Relaxed structures: P21/m Bi2In4S9(001) on Cc Cu2GeSe3(010)

2 cells of Bi2In4S9(001) on 2 of Cu2GeSe3(010), with [010] along [101]; the film is strained by +0.2% and −0.9% in the plane and +0.3% along its normal. The learned potential PET-MAD placed the film on the substrate, for up to three pairs of terminations. DFT then relaxed up to 6 Å on each side of the interface, with the rest of the substrate held and the rest of the film rigid, and the same atoms of each slab alone.

The interface (16 Bi, 32 Cu, 16 Ge, 32 In, 72 S and 48 Se atoms), relaxed in r2SCAN+rVV10:
216
Lattice="-4.5255 6.4211 0 -8.9833 -6.4211 0 0 0 69.12" pbc="T T F"
Se -9.167 0.842 7.24
Se -2.412 0.841 7.24
Se -6.918 -2.438 7.335
Se -4.689 3.983 7.335
Ge -4.931 -3.416 8.005
Ge -2.702 3.005 8.005
Cu -7.264 -0.235 8.133
Cu -0.509 -0.234 8.133
Cu -10.108 0.118 9.334
Cu -3.354 0.118 9.334
Cu -7.948 -3.128 9.411
Se -10.214 -2.309 9.443
Se -3.46 -2.309 9.443
Cu -5.719 3.293 9.411
Se -7.903 -5.548 9.479
Se -5.674 0.874 9.479
Cu -4.514 -3.216 11.406
Se -6.797 -2.346 11.405
Ge -6.862 0.155 11.38
Ge -0.108 0.155 11.38
Se -9.137 0.816 11.42
Se -2.382 0.816 11.42
Cu -2.285 3.204 11.406
Se -4.568 4.075 11.405
Se -7.89 -5.561 13.409
Ge -7.999 -3.069 13.434
Se -10.265 -2.385 13.408
Se -3.511 -2.385 13.408
Cu -10.145 0 13.417
Cu -3.391 0 13.417
Se -5.661 0.86 13.409
Ge -5.77 3.352 13.434
Cu -6.842 0.034 15.324
Cu -0.087 0.034 15.324
Cu -4.579 -3.177 15.391
Se -6.814 -2.346 15.351
Se -9.077 0.865 15.364
Se -2.323 0.865 15.364
Cu -2.35 3.244 15.391
Se -4.586 4.075 15.351
Se -8.003 -5.595 17.307
Cu -7.882 -3.21 17.298
Se -10.152 -2.351 17.306
Se -3.398 -2.351 17.306
Ge -10.262 0.141 17.281
Ge -3.507 0.141 17.281
Se -5.774 0.826 17.307
Cu -5.654 3.211 17.298
Ge -4.622 -3.069 19.326
Se -6.888 -2.385 19.299
Cu -6.768 0 19.309
Cu -0.014 0 19.309
Se -9.038 0.86 19.301
Se -2.284 0.86 19.301
Ge -2.393 3.352 19.326
Se -4.659 4.036 19.299
Se -10.192 -2.346 21.243
Se -3.437 -2.346 21.243
Cu -10.219 0.034 21.215
Cu -3.464 0.034 21.215
Se -7.929 -5.556 21.255
Cu -7.956 -3.177 21.283
Se -5.7 0.865 21.255
Cu -5.727 3.244 21.283
Cu -4.505 -3.21 23.189
Se -6.775 -2.351 23.197
Ge -6.884 0.141 23.172
Ge -0.13 0.141 23.172
Se -9.151 0.826 23.199
Se -2.397 0.826 23.199
Cu -2.276 3.211 23.189
Se -4.546 4.07 23.197
Se -7.889 -5.56 25.212
Ge -8.008 -3.071 25.236
Se -10.262 -2.379 25.179
Se -3.506 -2.381 25.17
Cu -10.166 -0.006 25.189
Cu -3.412 -0.003 25.184
Se -5.667 0.851 25.207
Ge -5.757 3.359 25.221
Cu -6.961 0.021 27.039
Se -2.228 0.915 27.039
Cu -4.65 -3.2 27.081
Se -4.529 4.066 27.113
Cu -11.266 -3.136 27.213
Se -6.857 -2.358 27.18
Cu -0.021 0.028 27.212
Se -9.167 0.857 27.182
Ge -3.506 0.048 28.79
Cu -5.781 3.137 28.929
Se -3.468 -2.35 28.958
Se -5.775 0.725 29
Se -7.92 -5.601 29.207
Se -10.086 -2.409 29.158
Ge -10.094 0.009 29.203
Cu -7.731 -3.195 29.292
S -2.778 0.923 30.775
S -4.943 4.093 30.798
S -8.661 0.411 30.931
S -6.389 -3.008 31.193
In -11.527 -2.761 31.395
In -0.399 0.214 31.499
Bi -4.101 -1.796 31.81
Bi -5.864 1.677 31.974
S -9.571 -3.75 32.684
S -11.81 -0.509 32.753
In -9.913 1.198 32.957
In -7.592 -2.065 33.18
S -7.784 2.715 33.478
S -5.544 -0.448 33.645
S -1.749 -0.509 33.859
S -4.043 2.683 33.973
S -8.875 -0.521 34.597
S -6.512 -3.78 34.662
In -1.88 1.775 34.763
In -4.202 4.996 34.806
Bi -4.081 -2.095 36.512
Bi -6.344 1.116 36.512
S -9.868 -3.813 36.846
S -12.131 -0.602 36.846
In -7.397 -4.464 36.893
In -9.66 -1.254 36.893
S -3.712 0.566 36.859
S -5.975 3.776 36.859
S -6.906 -1.719 37.248
S -9.168 1.491 37.248
S -4.06 -2.099 39.106
S -6.322 1.111 39.106
S -7.258 -4.378 39.493
S -9.521 -1.167 39.493
S -1.103 0 39.51
In -3.576 0.654 39.461
S -3.366 3.211 39.51
In -5.838 3.865 39.461
Bi -6.889 -1.714 39.842
Bi -9.152 1.496 39.842
In -9.069 -5.66 41.599
In -11.331 -2.449 41.599
S -4.493 0.013 41.712
S -6.756 3.224 41.712
S -9.154 -3.316 42.397
S -11.416 -0.106 42.397
S -5.471 -3.118 43.25
S -7.734 0.092 43.25
In -3.35 -1.584 43.32
In -5.613 1.627 43.32
S -1.277 -0.117 43.715
S -3.54 3.093 43.715
In -10.216 -4.073 44.745
In -12.478 -0.863 44.745
Bi -6.838 -1.701 45.056
Bi -9.1 1.51 45.056
S -4.71 -0.144 45.222
S -6.973 3.066 45.222
S -7.822 -4.767 45.572
S -10.085 -1.556 45.572
S -2.163 1.659 47.032
S -4.426 4.869 47.032
S -5.269 -2.963 47.373
S -7.532 0.247 47.373
Bi -3.139 -1.409 47.541
Bi -5.402 1.802 47.541
In -8.753 -5.457 47.857
In -11.016 -2.247 47.857
S -8.707 -2.998 48.888
S -10.97 0.212 48.888
In -6.638 -1.525 49.276
S -4.514 0.007 49.344
In -8.9 1.685 49.276
S -6.777 3.217 49.344
S -0.836 0.202 50.204
S -3.099 3.413 50.204
S -5.498 -3.126 50.885
S -7.761 0.085 50.885
In -9.905 -3.875 51.003
In -12.168 -0.664 51.003
Bi -3.1 -1.393 52.755
Bi -5.362 1.818 52.755
In -6.415 -3.763 53.136
S -8.886 -3.111 53.089
In -8.678 -0.552 53.136
S -11.149 0.099 53.089
S -2.73 1.267 53.102
S -4.993 4.478 53.102
S -5.924 -1.017 53.491
S -8.187 2.193 53.491
S -3.078 -1.397 55.349
S -5.341 1.813 55.349
S -6.276 -3.676 55.736
S -8.539 -0.466 55.736
In -2.594 1.356 55.705
In -4.857 4.566 55.705
S -9.105 -5.719 55.753
S -11.368 -2.508 55.753
Bi -5.907 -1.013 56.085
Bi -8.17 2.198 56.085
In -8.603 -5.323 58.135
In -10.866 -2.112 58.135
S -2.866 1.149 58.207
S -5.129 4.359 58.207
S -8.467 -2.828 58.531
S -10.729 0.382 58.531
S -4.417 -2.356 58.792
S -6.68 0.854 58.792
In -2.377 -0.91 59.759
In -4.639 2.301 59.759
Bi -6.124 -1.152 60.455
Bi -8.387 2.058 60.455
S -9.295 -5.845 60.589
S -11.558 -2.635 60.589
In -8.982 -3.202 61.005
In -11.245 0.008 61.005
S -4.139 0.252 61.362
S -6.402 3.462 61.362
S -6.695 -3.986 61.887
S -8.958 -0.775 61.887

The strained slab of P21/m Bi2In4S9(001) alone (16 Bi, 32 In and 72 S atoms), relaxed in r2SCAN+rVV10:
120
Lattice="-4.5255 6.4211 0 -8.9833 -6.4211 0 0 0 44.8" pbc="T T F"
S -3.263 0.845 6.837
S -5.525 4.056 6.837
S -5.795 -3.365 7.325
S -8.058 -0.155 7.325
In -0.959 0.075 7.692
In -3.221 3.286 7.692
S -9.637 -3.707 8.101
S -11.9 -0.497 8.101
Bi -3.811 -1.962 8.258
Bi -6.074 1.249 8.258
In -7.571 -2.215 8.921
In -9.834 0.996 8.921
S -5.53 -0.768 9.92
S -7.793 2.442 9.92
S -1.486 -0.298 10.166
S -3.748 2.913 10.166
S -7.095 -4.285 10.474
S -9.358 -1.074 10.473
In -10.326 -4.219 10.566
In -12.588 -1.008 10.566
Bi -4.03 -2.103 12.613
Bi -6.293 1.108 12.613
S -9.817 -3.821 12.947
S -12.08 -0.61 12.947
In -7.346 -4.472 12.993
In -9.609 -1.262 12.993
S -3.661 0.557 12.96
S -5.924 3.768 12.96
S -6.855 -1.727 13.348
S -9.118 1.483 13.348
S -4.009 -2.107 15.207
S -6.272 1.103 15.207
S -7.207 -4.386 15.594
S -9.47 -1.176 15.594
S -1.053 -0.008 15.61
In -3.525 0.646 15.562
S -3.315 3.203 15.61
In -5.788 3.857 15.562
Bi -6.838 -1.723 15.942
Bi -9.101 1.488 15.942
In -9.018 -5.668 17.699
In -11.28 -2.458 17.699
S -4.442 0.005 17.812
S -6.705 3.216 17.812
S -9.103 -3.324 18.497
S -11.366 -0.114 18.497
S -5.421 -3.127 19.35
In -3.3 -1.592 19.42
S -7.683 0.084 19.35
In -5.562 1.619 19.42
S -1.226 -0.126 19.816
S -3.489 3.085 19.816
In -10.165 -4.082 20.846
In -12.428 -0.871 20.846
Bi -6.787 -1.709 21.157
Bi -9.05 1.501 21.157
S -4.66 -0.152 21.323
S -6.922 3.058 21.323
S -7.772 -4.775 21.672
S -10.034 -1.564 21.672
S -2.112 1.651 23.132
S -4.375 4.861 23.132
S -5.219 -2.971 23.474
S -7.481 0.239 23.474
Bi -3.089 -1.417 23.641
Bi -5.351 1.794 23.641
In -8.702 -5.465 23.958
In -10.965 -2.255 23.958
S -8.657 -3.006 24.988
S -10.919 0.204 24.988
In -6.587 -1.534 25.377
S -4.463 -0.001 25.445
In -8.85 1.677 25.377
S -6.726 3.209 25.445
S -0.785 0.194 26.304
S -3.048 3.404 26.304
S -5.447 -3.134 26.985
S -7.71 0.077 26.985
In -9.854 -3.883 27.104
In -12.117 -0.673 27.104
Bi -3.049 -1.401 28.856
Bi -5.312 1.809 28.856
In -6.364 -3.771 29.236
S -8.836 -3.119 29.19
In -8.627 -0.56 29.236
S -11.098 0.091 29.19
S -2.68 1.259 29.203
S -4.942 4.47 29.203
S -5.873 -1.026 29.591
S -8.136 2.185 29.591
S -3.027 -1.406 31.45
S -5.29 1.805 31.45
S -6.225 -3.685 31.837
S -8.488 -0.474 31.837
In -2.543 1.348 31.805
In -4.806 4.558 31.805
S -9.054 -5.727 31.854
S -11.317 -2.517 31.854
Bi -5.857 -1.021 32.185
Bi -8.119 2.19 32.185
In -8.552 -5.331 34.236
In -10.815 -2.121 34.236
S -2.816 1.141 34.308
S -5.078 4.351 34.308
S -8.416 -2.836 34.632
S -10.679 0.374 34.632
S -4.366 -2.365 34.892
S -6.629 0.846 34.892
In -2.326 -0.918 35.86
In -4.589 2.293 35.86
Bi -6.073 -1.161 36.556
Bi -8.336 2.05 36.556
S -9.244 -5.854 36.689
S -11.507 -2.643 36.689
In -8.931 -3.21 37.105
In -11.194 0 37.105
S -4.089 0.243 37.463
S -6.351 3.454 37.463
S -6.645 -3.994 37.988
S -8.907 -0.783 37.988

The interface (16 Bi, 32 Cu, 16 Ge, 32 In, 72 S and 48 Se atoms), relaxed in r2SCAN+rVV10:
216
Lattice="-4.5255 6.4211 0 -8.9833 -6.4211 0 0 0 69.12" pbc="T T F"
Se -9.167 0.842 7
Se -2.412 0.841 7
Se -6.918 -2.438 7.095
Se -4.689 3.983 7.095
Ge -4.931 -3.416 7.765
Ge -2.702 3.005 7.765
Cu -7.264 -0.235 7.892
Cu -0.509 -0.234 7.892
Cu -10.108 0.118 9.094
Cu -3.354 0.118 9.094
Se -7.903 -5.548 9.239
Cu -7.948 -3.128 9.171
Se -10.214 -2.309 9.203
Se -3.46 -2.309 9.203
Se -5.674 0.874 9.239
Cu -5.719 3.293 9.171
Ge -6.862 0.155 11.14
Ge -0.108 0.155 11.14
Cu -4.514 -3.216 11.166
Se -6.797 -2.346 11.164
Se -9.137 0.816 11.18
Se -2.382 0.816 11.18
Cu -2.285 3.204 11.166
Se -4.568 4.075 11.164
Se -7.89 -5.561 13.169
Ge -7.999 -3.069 13.194
Se -10.265 -2.385 13.168
Se -3.511 -2.385 13.168
Cu -10.145 0 13.177
Cu -3.391 0 13.177
Se -5.661 0.86 13.169
Ge -5.77 3.352 13.194
Se -6.814 -2.346 15.111
Cu -6.842 0.034 15.084
Cu -0.087 0.034 15.084
Se -9.077 0.865 15.124
Se -2.323 0.865 15.124
Se -4.586 4.075 15.111
Cu -4.579 -3.177 15.151
Cu -2.35 3.244 15.151
Ge -10.262 0.141 17.041
Ge -3.507 0.141 17.041
Se -8.003 -5.595 17.067
Cu -7.882 -3.21 17.058
Se -10.152 -2.351 17.066
Se -3.398 -2.351 17.066
Se -5.774 0.826 17.067
Cu -5.654 3.211 17.058
Ge -4.622 -3.069 19.085
Se -6.888 -2.385 19.059
Cu -6.768 0 19.069
Cu -0.014 0 19.069
Se -9.038 0.86 19.061
Se -2.284 0.86 19.061
Ge -2.393 3.352 19.085
Se -4.659 4.036 19.059
Se -7.929 -5.556 21.015
Cu -7.956 -3.177 21.043
Se -10.192 -2.346 21.003
Se -3.437 -2.346 21.003
Cu -10.219 0.034 20.975
Cu -3.464 0.034 20.975
Se -5.7 0.865 21.015
Cu -5.727 3.244 21.043
Cu -4.505 -3.21 22.949
Ge -6.884 0.141 22.932
Ge -0.13 0.141 22.932
Cu -2.276 3.211 22.949
Se -6.775 -2.351 22.957
Se -9.151 0.826 22.959
Se -2.397 0.826 22.959
Se -4.546 4.07 22.957
Se -3.509 -2.37 24.921
Cu -10.2 -0.045 24.894
Se -7.915 -5.59 24.977
Ge -7.982 -3.07 25.011
Se -10.277 -2.407 24.952
Cu -3.4 0.009 24.977
Se -5.669 0.85 24.955
Ge -5.775 3.347 25.003
Se -9.106 0.838 26.809
Cu -4.506 -3.212 26.939
Se -6.747 -2.33 26.914
Cu -0.167 -0.034 26.859
Cu -6.859 0.066 26.928
Se -2.369 0.828 26.94
Cu -2.407 3.189 26.881
Se -4.613 4.029 26.95
Cu -8.273 -3.396 28.373
Se -7.98 -5.67 28.772
Se -10.308 -2.362 28.797
Se -3.462 -2.395 28.884
Ge -3.53 -0.007 28.893
Ge -10.113 0.111 28.89
Se -5.754 0.853 28.857
Cu -5.694 3.275 29.013
S -2.51 0.738 30.789
S -4.755 3.957 30.923
Bi -5.607 -3.92 31.313
Bi -7.886 -0.699 31.316
In -0.035 0.006 31.295
In -2.365 3.325 31.304
S -8.704 -3.704 31.749
S -5.325 -1.304 31.733
S -7.593 1.897 31.724
S -10.872 -0.417 31.832
S -5.878 -4.093 33.871
S -8.133 -0.902 33.874
S -0.134 0.024 33.964
S -2.397 3.24 33.97
S -2.87 -1.972 34.274
In -5.35 -1.32 34.279
S -5.131 1.237 34.274
In -7.602 1.898 34.283
Bi -8.779 -3.754 34.358
Bi -11.035 -0.536 34.419
In -1.861 -1.23 36.357
In -4.124 1.98 36.357
S -6.269 -1.978 36.47
S -8.532 1.232 36.47
S -1.946 1.113 37.155
S -4.209 4.324 37.155
S -7.247 -5.11 38.008
S -9.51 -1.899 38.008
In -5.126 -3.575 38.078
In -7.389 -0.365 38.078
S -3.053 -2.109 38.474
S -5.316 1.101 38.474
In -3.008 0.356 39.504
In -5.271 3.567 39.504
Bi -8.614 -3.692 39.815
Bi -10.876 -0.482 39.815
S -6.486 -2.135 39.981
S -8.749 1.075 39.981
S -0.615 -0.337 40.33
S -2.878 2.873 40.33
S -3.939 -0.333 41.791
S -6.202 2.878 41.791
S -7.045 -4.955 42.132
S -9.308 -1.744 42.132
Bi -4.915 -3.4 42.299
Bi -7.178 -0.19 42.299
In -1.546 -1.028 42.616
In -3.808 2.183 42.616
S -1.5 1.431 43.646
S -3.763 4.642 43.646
In -8.414 -3.517 44.035
In -10.676 -0.307 44.035
S -6.29 -1.984 44.103
S -8.553 1.226 44.103
S -2.612 -1.79 44.962
S -4.875 1.421 44.962
S -7.274 -5.117 45.644
S -9.537 -1.907 45.644
In -2.698 0.554 45.762
In -4.96 3.765 45.762
Bi -4.876 -3.384 47.514
Bi -7.138 -0.174 47.514
S -1.679 1.318 47.848
S -3.942 4.529 47.848
In -8.191 -5.754 47.895
In -10.454 -2.544 47.895
S -4.506 -0.724 47.861
S -6.769 2.486 47.861
S -7.7 -3.009 48.25
S -9.963 0.202 48.25
S -4.854 -3.389 50.108
S -7.117 -0.178 50.108
S -8.052 -5.668 50.495
S -10.315 -2.457 50.495
S -1.898 -1.289 50.512
In -4.37 -0.636 50.463
S -4.16 1.921 50.512
In -6.633 2.575 50.463
Bi -7.683 -3.004 50.843
Bi -9.946 0.206 50.843
In -0.879 -0.529 52.6
In -3.142 2.682 52.6
S -5.287 -1.277 52.713
S -7.55 1.934 52.713
S -9.948 -4.606 53.398
S -12.211 -1.395 53.398
S -6.266 -4.408 54.252
In -4.145 -2.873 54.321
S -8.529 -1.198 54.252
In -6.408 0.337 54.321
S -2.071 -1.407 54.717
S -4.334 1.803 54.717
In -2.026 1.058 55.747
In -4.289 4.268 55.747
Bi -7.632 -2.991 56.058
Bi -9.895 0.22 56.058
S -5.505 -1.434 56.224
S -7.767 1.777 56.224
S -8.617 -6.056 56.573
S -10.879 -2.846 56.573
S -2.993 0.528 58.183
S -5.256 3.739 58.183
S -6.02 -4.262 58.306
S -8.283 -1.052 58.306
Bi -6.164 0.353 58.529
Bi -8.426 3.564 58.529
In -0.613 -0.165 58.88
In -2.876 3.046 58.88
S -9.242 -4.093 59.372
S -11.505 -0.882 59.372
S -5.284 -1.458 60.378
S -7.546 1.753 60.378
In -7.011 -3.332 60.515
In -9.274 -0.121 60.515
In -10.115 -4.053 61.717
In -12.378 -0.842 61.717
S -1.209 -0.15 61.736
S -3.471 3.061 61.736
S -8.593 -2.081 62.161
S -10.856 1.129 62.161

The strained slab of P21/m Bi2In4S9(001) alone (16 Bi, 32 In and 72 S atoms), relaxed in r2SCAN+rVV10:
120
Lattice="-4.5255 6.4211 0 -8.9833 -6.4211 0 0 0 44.8" pbc="T T F"
S -2.292 0.175 6.795
S -4.555 3.386 6.794
Bi -5.865 -4.138 7.214
Bi -8.128 -0.928 7.215
S -5.543 -1.396 7.457
S -7.806 1.814 7.457
S -8.866 -3.642 7.706
S -11.129 -0.43 7.706
In -2.545 2.405 7.691
In -4.807 5.616 7.691
S -5.936 -4.079 9.739
S -8.198 -0.868 9.739
In -5.332 -1.334 10.014
In -7.595 1.877 10.014
S -2.868 -2.002 10.062
S -0.143 0.026 10.112
S -5.131 1.209 10.062
S -2.406 3.236 10.112
Bi -8.756 -3.698 10.316
Bi -11.018 -0.488 10.316
In -1.848 -1.215 12.152
In -4.111 1.996 12.152
S -6.256 -1.963 12.265
S -8.519 1.248 12.265
S -1.934 1.129 12.95
S -4.196 4.339 12.95
S -7.235 -5.094 13.803
S -9.498 -1.884 13.803
In -5.114 -3.56 13.873
In -7.376 -0.349 13.873
S -3.04 -2.094 14.269
S -5.303 1.117 14.269
In -2.995 0.372 15.299
In -5.258 3.582 15.299
Bi -8.601 -3.677 15.61
Bi -10.864 -0.466 15.61
S -6.474 -2.12 15.776
S -8.736 1.091 15.776
S -0.602 -0.321 16.125
S -2.865 2.889 16.125
S -3.927 -0.317 17.586
S -6.189 2.893 17.586
S -7.033 -4.939 17.927
S -9.296 -1.728 17.927
Bi -4.903 -3.385 18.094
Bi -7.165 -0.174 18.094
In -1.533 -1.012 18.411
In -3.796 2.198 18.411
S -1.488 1.447 19.441
S -3.75 4.657 19.441
In -8.401 -3.501 19.83
In -10.664 -0.291 19.83
S -6.277 -1.969 19.898
S -8.54 1.241 19.898
S -2.599 -1.774 20.758
S -4.862 1.436 20.758
S -7.261 -5.102 21.439
S -9.524 -1.891 21.439
In -2.685 0.57 21.557
In -4.948 3.78 21.557
Bi -4.863 -3.369 23.309
Bi -7.126 -0.158 23.309
S -1.666 1.334 23.643
S -3.929 4.545 23.643
In -8.178 -5.738 23.689
In -10.441 -2.528 23.689
S -4.494 -0.709 23.656
S -6.756 2.502 23.656
S -7.687 -2.994 24.045
S -9.95 0.217 24.045
S -4.841 -3.373 25.903
S -7.104 -0.163 25.903
S -8.04 -5.652 26.29
S -10.302 -2.442 26.29
S -1.885 -1.274 26.307
In -4.357 -0.62 26.258
S -4.148 1.937 26.307
In -6.62 2.59 26.258
Bi -7.671 -2.989 26.638
Bi -9.933 0.222 26.638
In -0.867 -0.513 28.395
In -3.13 2.697 28.395
S -5.275 -1.261 28.508
S -7.538 1.949 28.508
S -9.935 -4.591 29.193
S -12.198 -1.38 29.193
S -6.253 -4.393 30.047
S -8.516 -1.182 30.047
In -4.132 -2.858 30.116
In -6.395 0.352 30.116
S -2.059 -1.392 30.512
S -4.322 1.819 30.512
In -2.014 1.073 31.542
In -4.277 4.284 31.542
Bi -7.619 -2.975 31.853
Bi -9.882 0.235 31.853
S -5.492 -1.418 32.019
S -7.755 1.792 32.019
S -8.604 -6.041 32.368
S -10.867 -2.83 32.368
S -2.98 0.544 33.978
S -5.243 3.754 33.978
S -6.007 -4.247 34.101
S -8.27 -1.036 34.101
Bi -6.151 0.368 34.325
Bi -8.414 3.579 34.325
In -0.6 -0.149 34.675
In -2.863 3.062 34.675
S -9.229 -4.077 35.167
S -11.492 -0.867 35.167
S -5.271 -1.442 36.173
S -7.534 1.768 36.173
In -6.998 -3.317 36.31
In -9.261 -0.106 36.31
In -10.102 -4.037 37.512
In -12.365 -0.827 37.512
S -1.196 -0.134 37.531
S -3.459 3.076 37.531
S -8.581 -2.066 37.956
S -10.843 1.145 37.956

The interface (16 Bi, 32 Cu, 16 Ge, 32 In, 72 S and 48 Se atoms), relaxed in r2SCAN+rVV10:
216
Lattice="-4.5255 6.4211 0 -8.9833 -6.4211 0 0 0 76.8" pbc="T T F"
Se -9.167 0.842 8.421
Se -2.412 0.841 8.421
Se -6.918 -2.438 8.516
Se -4.689 3.983 8.516
Ge -4.931 -3.416 9.186
Ge -2.702 3.005 9.186
Cu -7.264 -0.235 9.313
Cu -0.509 -0.234 9.313
Cu -10.108 0.118 10.515
Cu -3.354 0.118 10.515
Cu -7.948 -3.128 10.592
Se -10.214 -2.309 10.624
Se -3.46 -2.309 10.624
Cu -5.719 3.293 10.592
Se -7.903 -5.548 10.66
Se -5.674 0.874 10.66
Cu -4.514 -3.216 12.587
Se -6.797 -2.346 12.585
Ge -6.862 0.155 12.561
Ge -0.108 0.155 12.561
Se -9.137 0.816 12.601
Se -2.382 0.816 12.601
Cu -2.285 3.204 12.587
Se -4.568 4.075 12.585
Se -7.89 -5.561 14.59
Ge -7.999 -3.069 14.615
Se -10.265 -2.385 14.589
Se -3.511 -2.385 14.589
Cu -10.145 0 14.598
Cu -3.391 0 14.598
Se -5.661 0.86 14.59
Ge -5.77 3.352 14.615
Se -6.814 -2.346 16.532
Cu -6.842 0.034 16.505
Cu -0.087 0.034 16.505
Se -9.077 0.865 16.544
Se -2.323 0.865 16.544
Se -4.586 4.075 16.532
Cu -4.579 -3.177 16.572
Cu -2.35 3.244 16.572
Se -8.003 -5.595 18.488
Cu -7.882 -3.21 18.478
Se -10.152 -2.351 18.486
Se -3.398 -2.351 18.486
Ge -10.262 0.141 18.462
Ge -3.507 0.141 18.462
Se -5.774 0.826 18.488
Cu -5.654 3.211 18.478
Ge -4.622 -3.069 20.506
Se -6.888 -2.385 20.48
Cu -6.768 0 20.49
Cu -0.014 0 20.49
Se -9.038 0.86 20.482
Se -2.284 0.86 20.482
Ge -2.393 3.352 20.506
Se -4.659 4.036 20.48
Se -7.929 -5.556 22.436
Se -10.192 -2.346 22.424
Se -3.437 -2.346 22.424
Cu -10.219 0.034 22.396
Cu -3.464 0.034 22.396
Se -5.7 0.865 22.436
Cu -7.956 -3.177 22.464
Cu -5.727 3.244 22.464
Cu -4.505 -3.21 24.37
Se -6.775 -2.351 24.378
Ge -6.884 0.141 24.353
Ge -0.13 0.141 24.353
Se -9.151 0.826 24.379
Se -2.397 0.826 24.379
Cu -2.276 3.211 24.37
Se -4.546 4.07 24.378
Se -3.469 -2.34 26.325
Cu -10.262 -0.059 26.299
Se -5.59 0.859 26.322
Se -7.963 -5.565 26.419
Ge -8.029 -3.057 26.382
Se -10.328 -2.415 26.386
Ge -5.746 3.351 26.44
Cu -3.295 0.039 26.476
Cu -6.903 0.03 28.128
Se -6.71 -2.348 28.221
Se -9.104 0.837 28.156
Cu -9.018 3.198 28.287
Cu -0.091 0.072 28.442
Cu -2.36 3.25 28.432
Se -4.637 4.085 28.41
Se -2.408 0.849 28.537
Cu -7.883 -3.791 29.682
Se -9.78 -2.515 30.143
Se -6.176 1.021 30.148
Ge -4.024 0.086 30.238
Se -11.984 0.429 30.239
Cu -6.221 3.464 30.25
Se -4.013 -2.291 30.388
Ge -9.497 -0.029 30.424
Bi -3.29 3.585 31.812
Bi -0.786 0.588 31.946
S -3.527 0.93 32.315
S -5.738 4.46 32.276
S -11.375 -2.326 34.13
S -9.037 -5.448 34.317
In -4.709 4.91 35.316
S -2.733 -0.867 35.358
In -2.438 1.714 35.394
S -4.991 2.319 35.351
S -10.365 -3.908 37.443
S -12.659 -0.749 37.422
In -3.586 -1.475 37.544
In -5.858 1.728 37.54
S -5.819 -0.651 38.184
S -8.083 2.565 38.18
In -9.273 -5.561 39.07
S -7.193 -4.047 39.081
In -11.548 -2.338 39.093
S -9.459 -0.831 39.085
S -2.369 -0.611 39.563
S -4.636 2.591 39.559
In -4.736 0.106 40.554
In -6.999 3.317 40.554
Bi -8.114 -2.266 40.864
Bi -10.377 0.944 40.864
S -10.241 -3.823 41.03
S -12.504 -0.613 41.03
S -4.866 -2.411 41.38
S -7.129 0.799 41.38
S -3.805 0.795 42.84
S -6.068 4.005 42.84
S -7.419 -4.215 43.181
S -9.682 -1.004 43.181
Bi -0.566 0.652 43.349
Bi -2.829 3.862 43.349
In -3.936 -1.721 43.665
In -6.199 1.49 43.665
S -6.244 -0.969 44.696
S -8.507 2.242 44.696
In -8.314 -2.442 45.084
In -10.576 0.769 45.084
S -10.438 -3.974 45.152
S -12.7 -0.764 45.152
S -2.869 -0.959 46.012
S -5.132 2.252 46.012
S -7.191 -4.052 46.693
S -9.453 -0.842 46.693
In -5.046 -0.092 46.811
In -7.309 3.118 46.811
Bi -0.606 0.636 48.563
Bi -2.869 3.847 48.563
In -6.273 -3.415 48.944
S -6.065 -0.856 48.898
In -8.536 -0.205 48.944
S -3.238 1.186 48.91
S -8.328 2.354 48.898
S -5.5 4.397 48.91
S -9.027 -2.95 49.299
S -11.29 0.261 49.299
S -0.627 0.641 51.157
S -2.89 3.851 51.157
S -6.412 -3.501 51.544
S -8.675 -0.291 51.544
In -3.374 1.098 51.513
In -5.637 4.308 51.513
S -3.584 -1.459 51.561
S -5.846 1.752 51.561
Bi -9.044 -2.954 51.893
Bi -11.307 0.256 51.893
In -4.602 -2.22 53.65
In -6.865 0.991 53.65
S -2.457 1.739 53.763
S -4.719 4.949 53.763
S -6.779 -1.353 54.448
S -9.042 1.858 54.448
S -8.199 -4.761 55.301
S -10.462 -1.551 55.301
In -1.337 0.125 55.371
In -3.599 3.336 55.371
S -3.41 -1.341 55.766
S -5.673 1.87 55.766
In -5.717 -0.596 56.797
In -7.98 2.615 56.797
Bi -9.096 -2.968 57.107
Bi -11.358 0.243 57.107
S -2.24 1.896 57.273
S -4.502 5.107 57.273
S -5.848 -3.113 57.623
S -8.111 0.098 57.623
S -4.786 0.093 59.083
S -7.049 3.304 59.083
S -8.401 -4.917 59.424
S -10.664 -1.706 59.424
Bi -1.548 -0.05 59.592
Bi -3.81 3.161 59.592
In -4.917 -2.422 59.908
In -7.18 0.788 59.908
S -7.226 -1.671 60.939
S -9.488 1.54 60.939
In -9.322 -3.165 61.375
In -11.585 0.045 61.375
S -2.436 1.746 61.371
S -4.699 4.956 61.371
S -3.804 -1.65 62.294
S -6.066 1.56 62.294
S -8.169 -4.755 63.002
S -10.432 -1.544 63.002
In -6.023 -0.813 62.964
In -8.286 2.397 62.964
S -6.901 -1.448 65.135
S -9.164 1.763 65.135
In -7.167 -4.042 65.16
In -9.43 -0.832 65.16
S -9.642 -3.385 66.076
S -11.905 -0.175 66.076
S -6.523 -3.59 68.068
S -8.786 -0.38 68.068
Bi -8.997 -2.929 68.437
Bi -11.259 0.282 68.437
